Relaxed point defects in LiNbSSe (P63mc)

Each is one defect in a periodic cell, named by the atoms that it adds and removes. Nearby atoms may have rearranged, and its site needn't be the most stable one. Unless it was free, the lattice is the bulk crystal's, which may come from another functional.

Se in place of one Nb atom (Li18Nb17S18Se19, charge -4, atomic moments summing to 0.8 μB), loosely relaxed in r2SCAN+rVV10:
72
Lattice="10.2849 0 0 5.1425 8.907 0 0 0 13.2586" pbc="T T T"
Li 6.85 0.051 0.078
Li 6.885 5.113 0.082
Li 3.523 6.083 0.097
Li 10.223 6.072 0.083
Li 12.014 2.998 0.24
Li 0.322 0.094 0.53
Li 3.085 0.094 0.584
S 6.848 7.167 0.884
S 6.863 2.107 1.4
S 3.558 2.176 1.471
S 10.184 2.181 1.486
S 12.008 5.085 1.497
S 10.238 8.042 1.528
S 13.764 8.053 1.525
S 5.079 4.925 1.567
S 8.663 4.95 1.596
Se 1.705 0.265 2.827
Nb 5.353 6.972 3.003
Nb 8.353 7.011 3.001
Nb 5.263 1.184 3.073
Nb 8.484 1.196 3.072
Nb 6.869 3.963 3.095
Nb 3.38 4.064 3.112
Nb 10.372 4.064 3.113
Nb 12.012 7.045 3.064
Se 8.599 5.025 4.743
Se 10.227 8.022 4.722
Se 13.771 8.037 4.718
Se 3.491 2.088 4.847
Se 10.228 2.102 4.845
Se 5.133 5.012 4.764
Se 12.002 5.114 4.828
Se 6.857 2.069 4.875
Se 6.848 7.594 5.152
Li 3.342 0.145 6.41
Li 10.371 0.152 6.408
Li 1.723 2.946 6.442
Li 5.07 2.965 6.578
Li 8.632 2.969 6.577
Li 10.228 6.016 6.556
Li 13.76 6.022 6.553
Li 11.992 8.901 6.56
Li 6.852 5.764 6.721
S 5.121 0.964 8.125
S 8.587 0.963 8.122
S 6.856 3.905 8.132
S 3.404 3.955 8.125
S 10.304 3.957 8.128
S 5.135 6.929 8.135
S 8.573 6.932 8.137
S 11.995 6.917 8.112
S 1.711 0.98 8.157
Nb 6.853 1.919 9.674
Nb 3.414 1.967 9.702
Nb 10.281 1.967 9.7
Nb 5.118 4.937 9.673
Nb 8.582 4.942 9.673
Nb 11.995 4.943 9.693
Nb 6.85 7.895 9.709
Nb 10.279 7.899 9.689
Nb 13.707 7.901 9.685
Se 6.858 3.909 11.322
Se 1.714 0.978 11.417
Se 5.142 0.966 11.393
Se 8.574 0.963 11.392
Se 3.424 3.965 11.397
Se 10.291 3.966 11.393
Se 5.121 6.909 11.373
Se 8.591 6.91 11.375
Se 12.001 6.922 11.408
Li 5.086 2.914 13.168
Li 8.64 2.898 13.18

S in place of one Li atom (Li17Nb18S19Se18, charge -1), loosely relaxed in r2SCAN+rVV10:
72
Lattice="10.2849 0 0 5.1425 8.907 0 0 0 13.2586" pbc="T T T"
Li 3.33 -0.001 0.025
Li 1.66 2.875 0.021
Li 5.197 2.995 0.035
S 14.056 8.065 0.093
S 3.454 1.997 1.529
S 8.58 4.954 1.529
S 12.025 4.989 1.544
S 10.337 7.921 1.541
S 6.917 1.962 1.563
S 10.279 1.97 1.601
S 5.159 5.011 1.568
S 6.849 7.914 1.606
S 13.785 7.957 2.018
Nb 1.742 1.006 3.112
Nb 5.178 1.001 3.102
Nb 3.455 3.988 3.104
Nb 6.868 3.966 3.104
Nb 10.322 3.971 3.103
Nb 8.603 6.954 3.104
Nb 8.603 1.094 3.248
Nb 11.973 6.915 3.2
Nb 5.249 6.906 3.257
Se 3.457 1.995 4.788
Se 12.016 4.92 4.835
Se 8.587 4.954 4.791
Se 10.271 7.945 4.836
Se 6.817 2.017 4.855
Se 10.364 2.026 4.864
Se 5.157 4.892 4.857
Se 13.724 7.925 4.924
Se 6.942 7.958 4.865
Li 0.017 0.008 6.63
Li 6.862 0.009 6.646
Li 8.593 2.972 6.595
Li 3.44 5.936 6.643
Li 10.295 5.94 6.598
Li 6.872 5.952 6.597
Li 3.444 0.01 6.653
Li 1.732 2.976 6.651
Li 5.147 2.97 6.673
S 1.735 1.005 8.071
S 5.137 0.992 8.076
S 8.589 1.011 8.054
S 3.427 3.953 8.076
S 6.899 3.98 8.056
S 10.29 3.981 8.08
S 5.169 6.933 8.051
S 8.596 6.918 8.075
S 12.004 6.93 8.073
Nb 3.426 1.976 9.647
Nb 6.852 2.008 9.597
Nb 10.304 1.998 9.619
Nb 5.168 4.925 9.595
Nb 11.998 4.944 9.633
Nb 6.89 7.925 9.612
Nb 10.283 7.916 9.63
Nb 13.725 7.924 9.619
Nb 8.582 4.953 9.653
Se 8.572 1.086 11.228
Se 5.23 6.883 11.215
Se 1.715 0.988 11.343
Se 5.16 1.007 11.34
Se 3.455 3.962 11.337
Se 6.865 3.964 11.342
Se 11.986 6.922 11.289
Se 10.308 3.967 11.361
Se 8.589 6.944 11.36
Li 6.75 0.05 13.123
Li 3.395 5.764 13.127
Li 8.656 2.859 13.246
Li 10.295 5.951 13.247
Li 6.772 6.089 13.239

S in place of one Li atom (Li17Nb18S19Se18, charge -3), loosely relaxed in r2SCAN+rVV10:
72
Lattice="10.2849 0 0 5.1425 8.907 0 0 0 13.2586" pbc="T T T"
Li 3.278 0.016 0.029
Li 7.728 0.071 0.02
Li 11.916 2.829 0.024
Li 5.18 3.015 0.019
Li 10.298 5.974 0.045
S 6.875 1.946 1.546
S 5.146 4.997 1.546
S 3.426 1.976 1.556
S 8.581 4.949 1.584
S 11.982 4.952 1.589
S 10.283 7.889 1.611
S 10.284 1.997 1.679
S 13.588 7.826 1.848
S 6.955 7.899 1.769
Nb 5.151 0.981 3.127
Nb 3.436 3.971 3.118
Nb 6.859 3.959 3.106
Nb 1.73 1.003 3.178
Nb 8.559 0.98 3.193
Nb 10.281 3.962 3.174
Nb 5.151 6.919 3.211
Nb 8.616 6.902 3.219
Nb 11.928 6.885 3.266
Se 3.455 1.994 4.831
Se 6.825 1.986 4.832
Se 5.141 4.909 4.833
Se 10.278 1.964 4.875
Se 8.542 4.9 4.872
Se 12.005 4.879 4.893
Se 6.867 7.917 4.898
Se 13.689 7.896 4.924
Se 10.257 7.955 4.92
Li 8.588 2.943 6.603
Li 11.951 2.921 6.619
Li 6.857 5.94 6.609
Li 10.26 5.907 6.579
Li 13.679 5.914 6.634
Li 8.531 8.885 6.642
Li 11.99 8.889 6.648
Li 15.409 8.88 6.614
Li 5.121 2.953 6.682
S 5.105 0.93 8.045
S 1.694 0.971 8.043
S 8.562 0.992 8.017
S 3.346 3.93 8.027
S 6.896 3.953 8.004
S 5.128 6.898 7.995
S 10.27 3.966 8.091
S 8.581 6.893 8.086
S 11.932 6.888 8.076
Nb 6.803 1.985 9.545
Nb 5.122 4.855 9.5
Nb 3.414 1.959 9.592
Nb 10.275 1.963 9.605
Nb 6.838 7.889 9.585
Nb 13.667 7.892 9.552
Nb 8.547 4.926 9.651
Nb 11.974 4.93 9.657
Nb 10.255 7.892 9.666
Se 5.1 6.801 11.108
Se 8.5 1.022 11.174
Se 1.727 0.979 11.268
Se 5.134 0.997 11.328
Se 3.438 3.939 11.316
Se 6.813 3.934 11.294
Se 10.271 3.933 11.37
Se 8.522 6.915 11.376
Se 12.019 6.939 11.366
S 4.98 8.619 13.111
Li 8.728 2.785 13.236
Li 3.733 6.455 13.247
Li 6.414 6.683 13.166

S in place of one Nb atom (Li18Nb17S19Se18, charge +1), loosely relaxed in r2SCAN+rVV10:
72
Lattice="10.2849 0 0 5.1425 8.907 0 0 0 13.2586" pbc="T T T"
Li 3.436 0.11 0.047
Li 1.815 2.936 0.038
Li 5.079 2.932 0.012
S 3.484 2.016 1.544
S 6.869 2 1.503
S 10.214 2.107 1.491
S 8.54 4.931 1.456
S 5.161 4.953 1.506
S 12.019 4.952 1.534
S 6.929 7.796 1.481
S 10.296 7.941 1.533
S 13.736 7.934 1.501
S 0.895 0.52 3.136
Nb 5.186 1.046 3.076
Nb 8.539 1.051 3.067
Nb 3.489 3.974 3.078
Nb 6.866 3.968 3.076
Nb 10.217 4.059 3.056
Nb 8.619 6.826 3.052
Nb 5.177 6.878 3.063
Nb 12.018 6.947 3.068
Se 12.011 4.952 4.747
Se 6.928 7.863 4.748
Se 10.287 7.934 4.745
Se 3.45 1.998 4.765
Se 6.873 1.991 4.795
Se 10.273 2.07 4.757
Se 8.546 4.937 4.837
Se 5.158 4.961 4.791
Se 13.729 7.927 4.776
Li 3.451 0.102 6.619
Li 1.814 2.944 6.623
Li 5.039 2.914 6.585
Li 0.004 0.002 6.661
Li 8.506 2.973 6.744
Li 6.826 5.893 6.732
Li 10.29 5.946 6.667
Li 13.704 5.938 6.667
Li 11.991 8.904 6.668
S 1.712 0.994 8.143
S 5.148 0.995 8.148
S 8.573 0.988 8.142
S 3.432 3.968 8.149
S 6.832 3.95 8.148
S 10.293 3.953 8.125
S 5.138 6.937 8.142
S 8.564 6.944 8.124
S 11.997 6.932 8.141
Nb 3.424 1.982 9.702
Nb 6.85 1.973 9.703
Nb 10.28 1.982 9.701
Nb 8.568 4.949 9.689
Nb 11.991 4.944 9.696
Nb 5.134 4.953 9.705
Nb 6.854 7.918 9.701
Nb 10.273 7.916 9.696
Nb 13.707 7.917 9.701
Se 1.72 0.999 11.405
Se 5.145 0.991 11.406
Se 8.577 0.992 11.407
Se 3.427 3.969 11.407
Se 6.854 3.961 11.397
Se 10.288 3.967 11.403
Se 5.143 6.942 11.407
Se 8.574 6.935 11.402
Se 11.997 6.932 11.402
Li 0.048 0.022 13.224
Li 6.863 0.004 13.217
Li 8.515 2.98 13.152
Li 3.433 5.946 13.22
Li 6.836 5.889 13.152
Li 10.301 5.956 13.232

S in place of one Nb atom (Li18Nb17S19Se18, charge -1), loosely relaxed in r2SCAN+rVV10:
72
Lattice="10.2849 0 0 5.1425 8.907 0 0 0 13.2586" pbc="T T T"
Li 10.283 5.963 0.02
Li 13.725 5.981 0.045
Li 3.386 0.067 0.141
Li 1.789 2.926 0.119
Li 5.098 2.891 0.058
Li 5.314 8.891 0.137
S 6.996 7.503 1.179
S 3.472 2.001 1.541
S 6.907 1.986 1.541
S 10.203 2.115 1.539
S 5.157 4.907 1.474
S 8.594 4.869 1.474
S 10.34 7.95 1.508
S 13.735 7.979 1.502
S 12.003 4.945 1.557
Nb 8.632 6.822 2.977
Nb 5.247 6.897 2.958
S 0.796 0.462 3.09
Nb 5.177 1.053 3.076
Nb 3.487 3.976 3.072
Nb 6.875 3.972 3.08
Nb 12.039 6.959 3.07
Nb 8.602 1.111 3.185
Nb 10.219 4.068 3.15
Se 3.4 1.99 4.732
Se 6.919 7.882 4.676
Se 10.278 7.936 4.727
Se 6.83 2.013 4.82
Se 5.163 5.003 4.754
Se 8.514 5.025 4.823
Se 12.037 4.984 4.774
Se 13.765 7.911 4.78
Se 10.041 2.267 5.12
Li 10.31 0.108 6.525
Li 1.756 2.908 6.537
Li 5.011 2.93 6.517
Li 6.885 0 6.601
Li 3.433 0.116 6.556
Li 10.285 5.935 6.629
Li 13.722 5.959 6.64
Li 6.81 5.933 6.673
Li 8.476 3.025 6.803
S 5.141 0.996 8.127
S 8.575 0.977 8.148
S 3.422 3.971 8.143
S 6.814 3.971 8.147
S 8.563 6.947 8.119
S 12 6.934 8.133
S 5.141 6.955 8.139
S 1.717 0.991 8.151
S 10.307 3.982 8.156
Nb 3.426 1.985 9.703
Nb 6.849 1.959 9.687
Nb 10.281 1.987 9.699
Nb 5.123 4.962 9.704
Nb 8.569 4.953 9.689
Nb 11.997 4.953 9.71
Nb 6.856 7.917 9.709
Nb 10.278 7.918 9.685
Nb 13.709 7.917 9.702
Se 1.718 1.004 11.409
Se 5.146 0.988 11.401
Se 8.582 0.99 11.403
Se 6.855 3.929 11.374
Se 3.43 3.967 11.417
Se 10.288 3.97 11.41
Se 5.136 6.944 11.408
Se 8.595 6.934 11.386
Se 11.998 6.938 11.411
Li 6.856 5.694 13.073
Li 6.898 0.021 13.24
Li 8.545 2.929 13.19

S in place of one Nb atom (Li18Nb17S19Se18, charge -3), loosely relaxed in r2SCAN+rVV10:
72
Lattice="10.2849 0 0 5.1425 8.907 0 0 0 13.2586" pbc="T T T"
Li 6.894 0.032 0.027
Li 5.093 2.874 0.094
Li 10.268 5.968 0.086
Li 13.729 5.986 0.101
Li 0.212 0.015 0.229
Li 1.783 2.929 0.178
Li 3.364 0.064 0.254
S 6.976 7.486 1.14
S 3.454 2.001 1.497
S 6.899 1.987 1.519
S 10.223 2.105 1.516
S 5.135 4.885 1.471
S 8.613 4.885 1.512
S 12.007 4.968 1.539
S 10.36 7.944 1.496
S 13.747 7.982 1.495
Nb 5.265 6.88 2.968
Nb 8.633 6.89 2.988
S 0.805 0.448 3.085
Nb 5.172 1.009 3.065
Nb 3.445 3.983 3.084
Nb 6.857 3.965 3.081
Nb 10.275 4.038 3.146
Nb 12.048 6.964 3.072
Nb 8.605 1.129 3.174
Se 6.915 7.909 4.708
Se 3.408 1.98 4.802
Se 6.81 2.003 4.818
Se 5.151 4.986 4.77
Se 8.526 5.038 4.79
Se 12.041 5.005 4.794
Se 10.303 7.927 4.753
Se 13.773 7.917 4.785
Se 10.048 2.261 5.129
Li 10.348 0.134 6.446
Li 3.428 0.125 6.493
Li 1.768 2.884 6.453
Li 5.01 2.924 6.503
Li 6.816 5.947 6.61
Li 10.283 5.923 6.567
Li 3.44 5.957 6.598
Li 12.035 8.905 6.55
Li 8.438 3.045 6.722
S 5.137 0.992 8.129
S 8.573 0.979 8.139
S 3.415 3.972 8.141
S 6.813 3.977 8.144
S 8.561 6.948 8.119
S 11.995 6.933 8.128
S 5.14 6.953 8.136
S 1.716 0.99 8.152
S 10.299 3.98 8.151
Nb 3.422 1.984 9.7
Nb 6.848 1.964 9.684
Nb 10.277 1.984 9.693
Nb 5.117 4.964 9.699
Nb 8.567 4.957 9.684
Nb 11.991 4.952 9.705
Nb 6.851 7.916 9.707
Nb 10.277 7.919 9.684
Nb 13.705 7.916 9.697
Se 1.714 1.005 11.403
Se 5.144 0.989 11.399
Se 8.577 0.995 11.398
Se 6.852 3.936 11.37
Se 3.424 3.969 11.411
Se 10.282 3.97 11.405
Se 5.133 6.944 11.405
Se 8.592 6.933 11.385
Se 11.997 6.938 11.409
Li 6.858 5.615 13.156
Li 8.566 2.944 13.253

S in place of one Nb atom (Li18Nb17S19Se18, charge -5), loosely relaxed in r2SCAN+rVV10:
72
Lattice="10.2849 0 0 5.1425 8.907 0 0 0 13.2586" pbc="T T T"
Li 6.912 0.031 0.08
Li 10.276 5.939 0.118
Li 3.481 5.983 0.082
Li 5.054 2.93 0.154
Li 3.382 0.064 0.259
Li 1.741 2.904 0.256
Li 0.336 0.188 0.738
S 10.012 2.358 1.203
S 7.048 7.487 1.199
S 3.426 1.987 1.495
S 6.852 2.003 1.497
S 5.159 4.942 1.502
S 12.036 5.001 1.516
S 10.342 7.93 1.519
S 13.735 7.937 1.455
S 8.595 4.961 1.551
S 0.668 0.389 3.014
Nb 5.168 1.015 3.072
Nb 8.657 1.152 3.066
Nb 3.455 3.979 3.068
Nb 6.873 3.97 3.092
Nb 10.284 4.05 3.078
Nb 5.325 6.939 3.068
Nb 8.64 6.883 3.081
Nb 12.062 6.972 3.073
Se 3.356 1.942 4.754
Se 6.853 1.984 4.794
Se 5.141 4.946 4.791
Se 8.588 4.959 4.786
Se 12.044 4.998 4.778
Se 10.345 7.933 4.777
Se 13.749 7.945 4.81
Se 10.091 2.256 5.066
Se 6.998 7.615 5.066
Li 0.196 0.119 6.234
Li 3.377 0.101 6.418
Li 1.776 2.885 6.421
Li 4.999 2.886 6.406
Li 10.274 5.937 6.536
Li 3.465 5.987 6.547
Li 6.919 0.001 6.55
Li 8.453 3.012 6.673
Li 6.833 5.834 6.674
S 5.135 0.985 8.12
S 8.581 0.977 8.138
S 6.821 3.941 8.146
S 3.413 3.96 8.124
S 10.296 3.972 8.137
S 8.586 6.934 8.138
S 11.996 6.926 8.122
S 5.133 6.951 8.138
S 1.707 0.989 8.151
Nb 6.849 1.948 9.688
Nb 3.418 1.976 9.696
Nb 10.276 1.985 9.701
Nb 11.989 4.946 9.693
Nb 5.106 4.963 9.684
Nb 8.572 4.951 9.679
Nb 6.856 7.911 9.701
Nb 10.282 7.917 9.69
Nb 13.708 7.916 9.699
Se 1.713 0.994 11.401
Se 5.139 0.988 11.403
Se 8.575 0.989 11.401
Se 6.829 3.949 11.353
Se 3.423 3.965 11.403
Se 10.287 3.984 11.387
Se 5.139 6.94 11.399
Se 8.593 6.926 11.385
Se 11.995 6.931 11.41
Li 6.813 5.68 13.144
Li 8.327 3.065 13.152

S in place of one Nb atom (Li18Nb17S19Se18, charge -2, atomic moments summing to 0.8 μB), loosely relaxed in r2SCAN+rVV10:
72
Lattice="10.2849 0 0 5.1425 8.907 0 0 0 13.2586" pbc="T T T"
Li 6.898 0.025 0.01
Li 5.092 2.881 0.083
Li 10.274 5.968 0.058
Li 13.727 5.984 0.076
Li 0.189 0.004 0.185
Li 3.377 0.07 0.194
Li 1.786 2.928 0.151
S 6.981 7.501 1.154
S 3.46 1.998 1.524
S 6.902 1.985 1.533
S 10.212 2.103 1.52
S 5.144 4.894 1.474
S 8.604 4.883 1.497
S 12.006 4.959 1.545
S 10.35 7.951 1.502
S 13.742 7.981 1.501
Nb 5.258 6.889 2.962
Nb 8.626 6.868 2.984
S 0.804 0.449 3.101
Nb 5.17 1.031 3.073
Nb 3.46 3.974 3.079
Nb 6.865 3.969 3.079
Nb 10.252 4.046 3.146
Nb 12.042 6.962 3.072
Nb 8.607 1.119 3.18
Se 6.912 7.9 4.697
Se 10.292 7.933 4.743
Se 3.401 1.984 4.765
Se 6.821 2.008 4.817
Se 5.156 4.992 4.76
Se 8.522 5.034 4.802
Se 12.039 4.997 4.786
Se 13.77 7.915 4.782
Se 10.048 2.263 5.126
Li 3.436 0.119 6.525
Li 10.32 0.123 6.489
Li 1.764 2.902 6.498
Li 5.009 2.927 6.497
Li 6.887 -0.001 6.568
Li 6.813 5.932 6.635
Li 10.284 5.929 6.592
Li 13.723 5.959 6.613
Li 8.464 3.031 6.765
S 5.14 0.993 8.128
S 8.574 0.978 8.144
S 3.421 3.971 8.142
S 6.814 3.973 8.145
S 8.563 6.946 8.117
S 11.999 6.933 8.13
S 5.141 6.952 8.137
S 1.718 0.99 8.151
S 10.305 3.981 8.152
Nb 3.425 1.984 9.701
Nb 6.848 1.96 9.685
Nb 10.28 1.987 9.696
Nb 5.121 4.961 9.702
Nb 8.569 4.954 9.686
Nb 11.996 4.953 9.708
Nb 6.855 7.916 9.707
Nb 10.279 7.917 9.684
Nb 13.709 7.917 9.699
Se 1.716 1.003 11.405
Se 5.146 0.987 11.399
Se 8.579 0.993 11.4
Se 6.855 3.931 11.373
Se 3.428 3.967 11.414
Se 10.285 3.97 11.408
Se 5.136 6.943 11.406
Se 8.594 6.932 11.385
Se 11.998 6.937 11.41
Li 6.851 5.661 13.113
Li 8.55 2.94 13.228

S in place of one Nb atom (Li18Nb17S19Se18, charge -4, atomic moments summing to 0.8 μB), loosely relaxed in r2SCAN+rVV10:
72
Lattice="10.2849 0 0 5.1425 8.907 0 0 0 13.2586" pbc="T T T"
Li 6.915 0.03 0.064
Li 5.065 2.933 0.128
Li 10.277 5.941 0.101
Li 3.48 5.986 0.065
Li 3.388 0.063 0.234
Li 1.744 2.911 0.23
Li 0.333 0.192 0.705
S 10.009 2.368 1.219
S 7.052 7.484 1.219
S 3.445 1.996 1.505
S 6.859 2.007 1.505
S 5.163 4.946 1.508
S 8.585 4.959 1.546
S 12.038 4.994 1.522
S 10.336 7.937 1.525
S 13.73 7.934 1.46
S 0.671 0.391 2.987
Nb 5.166 1.032 3.072
Nb 8.66 1.146 3.066
Nb 3.467 3.968 3.07
Nb 6.877 3.976 3.093
Nb 10.262 4.058 3.079
Nb 5.32 6.941 3.066
Nb 8.634 6.867 3.08
Nb 12.059 6.971 3.073
Se 3.357 1.941 4.724
Se 6.861 1.986 4.789
Se 5.146 4.951 4.787
Se 8.584 4.958 4.797
Se 12.042 4.99 4.771
Se 10.336 7.94 4.769
Se 13.751 7.945 4.798
Se 10.086 2.256 5.059
Se 6.994 7.608 5.06
Li 0.197 0.117 6.25
Li 3.378 0.096 6.44
Li 1.771 2.888 6.443
Li 4.998 2.886 6.415
Li 6.919 0.002 6.563
Li 10.273 5.938 6.559
Li 3.462 5.988 6.561
Li 8.464 3.004 6.696
Li 6.831 5.838 6.702
S 5.134 0.984 8.121
S 8.583 0.975 8.142
S 6.82 3.941 8.147
S 3.413 3.96 8.125
S 10.297 3.97 8.141
S 8.584 6.935 8.142
S 11.997 6.929 8.124
S 5.13 6.951 8.143
S 1.705 0.987 8.153
Nb 6.848 1.944 9.685
Nb 3.417 1.974 9.696
Nb 10.275 1.984 9.704
Nb 8.573 4.949 9.683
Nb 11.989 4.949 9.693
Nb 5.108 4.96 9.685
Nb 6.852 7.908 9.703
Nb 10.278 7.912 9.69
Nb 13.707 7.917 9.7
Se 1.712 0.992 11.407
Se 5.14 0.987 11.401
Se 8.575 0.988 11.401
Se 6.828 3.946 11.353
Se 3.422 3.963 11.403
Se 10.288 3.984 11.391
Se 5.138 6.938 11.4
Se 8.592 6.925 11.39
Se 11.995 6.93 11.407
Li 8.336 3.059 13.13
Li 6.812 5.692 13.125

One Li vacancy (Li37Nb38S38Se38, charge -1), relaxed in r2SCAN+rVV10:
151
Lattice="-3.4283 -5.938 13.2586 -11.9991 -8.907 0 1.7142 -14.845 0" pbc="T T T"
Li -8.612 -20.845 0.01
Li -10.283 -17.819 0.001
Li -6.86 -17.819 0
Li -3.418 -17.807 0.001
Li -8.573 -14.833 -0.001
Li -5.131 -14.842 -0.001
Li -1.631 -14.845 0.011
Li -6.862 -11.868 0.001
Li -3.419 -11.878 -0.001
Li 0.047 -11.938 0.011
Li -10.318 -11.8 0.011
Li -8.648 -8.907 0.01
Li -5.15 -8.904 0
Li -1.708 -8.913 0
Li -6.862 -5.939 -0.001
Li -3.421 -5.927 0
Li 0.003 -5.926 -0.001
Li -1.676 -2.894 0.01
S -10.284 -21.783 1.534
S -8.571 -18.812 1.508
S -5.139 -18.8 1.506
S -10.284 -15.834 1.506
S -6.855 -15.832 1.503
S -3.417 -15.827 1.508
S 0.014 -15.825 1.534
S -11.997 -12.863 1.514
S -8.578 -12.856 1.508
S -5.143 -12.861 1.507
S -1.713 -12.863 1.514
S -10.296 -9.887 1.535
S -6.866 -9.89 1.508
S -3.43 -9.895 1.507
S 0.003 -9.906 1.509
S -8.57 -6.925 1.514
S -5.14 -6.923 1.506
S -1.711 -6.927 1.506
S -3.418 -3.949 1.508
Nb -8.573 -22.763 3.08
Nb -10.283 -19.802 3.079
Nb -6.853 -19.791 3.074
Nb -11.996 -16.828 3.07
Nb -8.568 -16.826 3.068
Nb -5.138 -16.82 3.068
Nb -1.704 -16.817 3.078
Nb -10.283 -13.856 3.074
Nb -6.858 -13.852 3.069
Nb -3.428 -13.852 3.074
Nb 0.005 -13.856 3.08
Nb -11.997 -10.881 3.08
Nb -8.578 -10.88 3.079
Nb -5.145 -10.883 3.071
Nb -1.715 -10.885 3.075
Nb -6.854 -7.914 3.074
Nb -3.426 -7.916 3.07
Nb -5.137 -4.944 3.07
Nb -1.711 -4.949 3.074
Se -10.284 -21.773 4.793
Se -6.852 -21.769 4.783
Se -12 -18.803 4.781
Se -8.567 -18.802 4.78
Se -5.139 -18.8 4.776
Se -10.283 -15.838 4.776
Se -6.856 -15.834 4.773
Se -3.43 -15.833 4.78
Se 0.002 -15.833 4.792
Se -11.998 -12.869 4.783
Se -8.57 -12.868 4.78
Se -5.145 -12.864 4.776
Se -1.717 -12.863 4.784
Se -10.286 -9.896 4.793
Se -6.856 -9.894 4.781
Se -3.431 -9.895 4.778
Se -5.139 -6.924 4.776
Se -1.712 -6.93 4.777
Se -3.426 -3.959 4.779
Li -10.287 -23.752 6.635
Li -12 -20.782 6.63
Li -8.57 -20.785 6.63
Li -5.142 -20.784 6.628
Li -10.283 -17.815 6.629
Li -6.855 -17.815 6.629
Li -3.428 -17.812 6.628
Li -11.998 -14.847 6.628
Li -8.57 -14.847 6.629
Li -5.143 -14.843 6.628
Li -1.717 -14.842 6.631
Li -10.288 -11.878 6.632
Li -6.86 -11.877 6.629
Li -3.431 -11.874 6.629
Li -8.573 -8.908 6.631
Li -5.145 -8.907 6.628
Li -1.714 -8.907 6.628
Li -3.428 -5.938 6.622
Li -1.715 -2.969 6.629
S -10.287 -25.73 8.141
S -12 -22.759 8.143
S -8.573 -22.764 8.143
S -10.282 -19.794 8.141
S -6.857 -19.796 8.139
S -3.426 -19.794 8.131
S -11.995 -16.826 8.138
S -8.567 -16.825 8.142
S -5.141 -16.821 8.139
S -1.714 -16.821 8.139
S -13.715 -13.856 8.131
S -10.283 -13.859 8.14
S -6.856 -13.855 8.144
S -3.429 -13.851 8.142
S -8.573 -10.889 8.143
S -5.146 -10.887 8.14
S -1.712 -10.886 8.139
S -6.859 -7.919 8.139
S -3.429 -7.915 8.13
Nb -12.001 -24.739 9.705
Nb -8.573 -24.743 9.706
Nb -10.285 -21.771 9.706
Nb -6.858 -21.773 9.704
Nb -11.997 -18.803 9.703
Nb -8.568 -18.803 9.705
Nb -5.136 -18.806 9.699
Nb -1.715 -18.806 9.701
Nb -13.717 -15.832 9.701
Nb -10.283 -15.835 9.704
Nb -6.855 -15.834 9.706
Nb -3.429 -15.831 9.704
Nb -12.006 -12.869 9.7
Nb -8.572 -12.866 9.707
Nb -5.143 -12.863 9.707
Nb -1.715 -12.861 9.706
Nb -6.858 -9.897 9.704
Nb -3.429 -9.887 9.699
Nb -5.139 -6.924 9.702
Se -10.29 -25.736 11.41
Se -12 -22.759 11.413
Se -8.57 -22.762 11.413
Se -5.14 -22.76 11.407
Se -13.715 -19.783 11.409
Se -10.282 -19.79 11.412
Se -6.847 -19.793 11.409
Se -3.419 -19.796 11.4
Se -11.999 -16.822 11.408
Se -8.568 -16.824 11.412
Se -5.137 -16.829 11.409
Se -1.714 -16.824 11.408
Se -13.722 -13.859 11.4
Se -10.292 -13.855 11.41
Se -6.856 -13.854 11.415
Se -3.428 -13.852 11.413
Se -8.571 -10.885 11.413
Se -5.139 -10.877 11.41
Se -3.427 -7.905 11.4
